Relaxed structures: Pm-3m BaSnO3(100) on Fm-3m LiF(100)

1 cell of BaSnO3(100) on 2 of LiF(100), with [001] along [001]; the film is strained by −3.8% and −3.8% in the plane and +2.8% along its normal. The learned potential PET-MAD placed the film on the substrate, for up to three pairs of terminations. DFT then relaxed up to 6 Å on each side of the interface, with the rest of the substrate held and the rest of the film rigid, and the same atoms of each slab alone.

The strained slab of Pm-3m BaSnO3(100) alone (5 Ba, 15 O and 5 Sn atoms), relaxed in r2SCAN+rVV10:
25
Lattice="2.8046 2.8046 0 -2.8046 2.8046 0 0 0 33.6" pbc="T T F"
O -0.003 0.006 7.288
Sn 1.399 1.409 7.348
O -0.004 2.811 7.292
Ba -1.406 1.409 9.368
O 1.399 1.409 9.41
O -0.004 0.007 11.515
Sn 1.399 1.409 11.526
O -0.004 2.812 11.516
Ba -1.406 1.41 13.633
O 1.398 1.41 13.633
O -0.004 0.008 15.752
Sn 1.398 1.41 15.752
O -0.004 2.812 15.752
Ba -1.406 1.41 17.872
O 1.398 1.41 17.872
O -0.004 0.008 19.992
Sn 1.398 1.41 19.992
O -0.004 2.812 19.992
Ba -1.407 1.409 22.086
O 1.398 1.41 22.105
O -0.003 0.006 24.215
Sn 1.399 1.408 24.232
O -0.004 2.81 24.214
Ba -1.404 1.41 26.251
O 1.399 1.407 26.318

The interface (5 Ba, 18 F, 18 Li, 15 O and 5 Sn atoms), relaxed in r2SCAN+rVV10:
61
Lattice="2.8046 2.8046 0 -2.8046 2.8046 0 0 0 51.2" pbc="T T F"
F -1.398 1.402 6.832
F -1.398 4.207 6.832
Li -2.803 2.803 6.914
Li 0.001 2.803 6.914
Li -1.398 1.404 8.848
Li -1.398 4.209 8.848
F -2.802 2.804 8.859
F 0.003 2.804 8.859
Li 0 0 10.848
F -1.402 1.402 10.848
F 1.402 1.402 10.848
Li 0 2.805 10.848
F 0 0 12.831
Li -1.402 1.402 12.831
Li 1.402 1.402 12.831
F 0 2.805 12.831
Li 0 0 14.814
F -1.402 1.402 14.814
F 1.402 1.402 14.814
Li 0 2.805 14.814
F 0 0 16.797
Li -1.402 1.402 16.797
Li 1.402 1.402 16.797
F 0 2.805 16.797
F -1.402 1.402 18.788
F 1.402 1.402 18.788
Li -0.002 2.804 18.766
Li 2.803 2.804 18.801
Li 1.4 1.402 20.79
F 0 2.804 20.761
Li 1.401 4.206 20.788
F 0 5.608 20.77
Li -0.004 2.811 22.548
F -1.403 4.205 22.928
F 1.401 4.206 22.929
Li -0.002 5.605 23.383
O -0.003 5.6 25.349
Ba -0.004 2.793 25.419
Sn -0.003 5.598 27.431
O -1.405 4.196 27.451
O 1.399 4.196 27.451
Ba -0.003 2.794 29.569
O -0.003 5.599 29.555
O -1.406 4.196 31.669
O 1.399 4.196 31.669
Sn -0.003 5.598 31.669
Ba -0.003 2.794 33.789
O -0.003 5.598 33.789
O -1.406 4.196 35.909
O 1.399 4.196 35.909
Sn -0.003 5.598 35.909
Ba -0.003 2.794 38.029
O -0.003 5.598 38.029
O -1.404 4.194 40.143
O 1.4 4.195 40.142
Sn -0.002 5.597 40.136
O -0.002 5.596 42.249
Ba -0.003 2.792 42.3
Sn -0.001 5.596 44.319
O -1.402 4.192 44.38
O 1.399 4.191 44.371

The strained slab of Pm-3m BaSnO3(100) alone (5 Ba, 15 O and 5 Sn atoms), relaxed in r2SCAN+rVV10:
25
Lattice="2.8046 2.8046 0 -2.8046 2.8046 0 0 0 33.6" pbc="T T F"
O -0.004 5.596 7.283
Ba -0.003 2.792 7.356
O -1.406 4.194 9.388
O 1.399 4.194 9.388
Sn -0.004 5.597 9.365
Ba -0.004 2.792 11.507
O -0.004 5.597 11.495
O -1.406 4.195 13.608
O 1.398 4.195 13.608
Sn -0.004 5.597 13.608
Ba -0.004 2.793 15.728
O -0.004 5.597 15.728
O -1.406 4.195 17.848
O 1.398 4.195 17.848
Sn -0.004 5.597 17.848
Ba -0.004 2.793 19.967
O -0.004 5.597 19.967
O -1.405 4.193 22.082
O 1.399 4.193 22.08
Sn -0.003 5.596 22.074
Ba -0.004 2.791 24.238
O -0.003 5.595 24.187
O -1.403 4.191 26.319
O 1.398 4.19 26.31
Sn -0.002 5.595 26.258
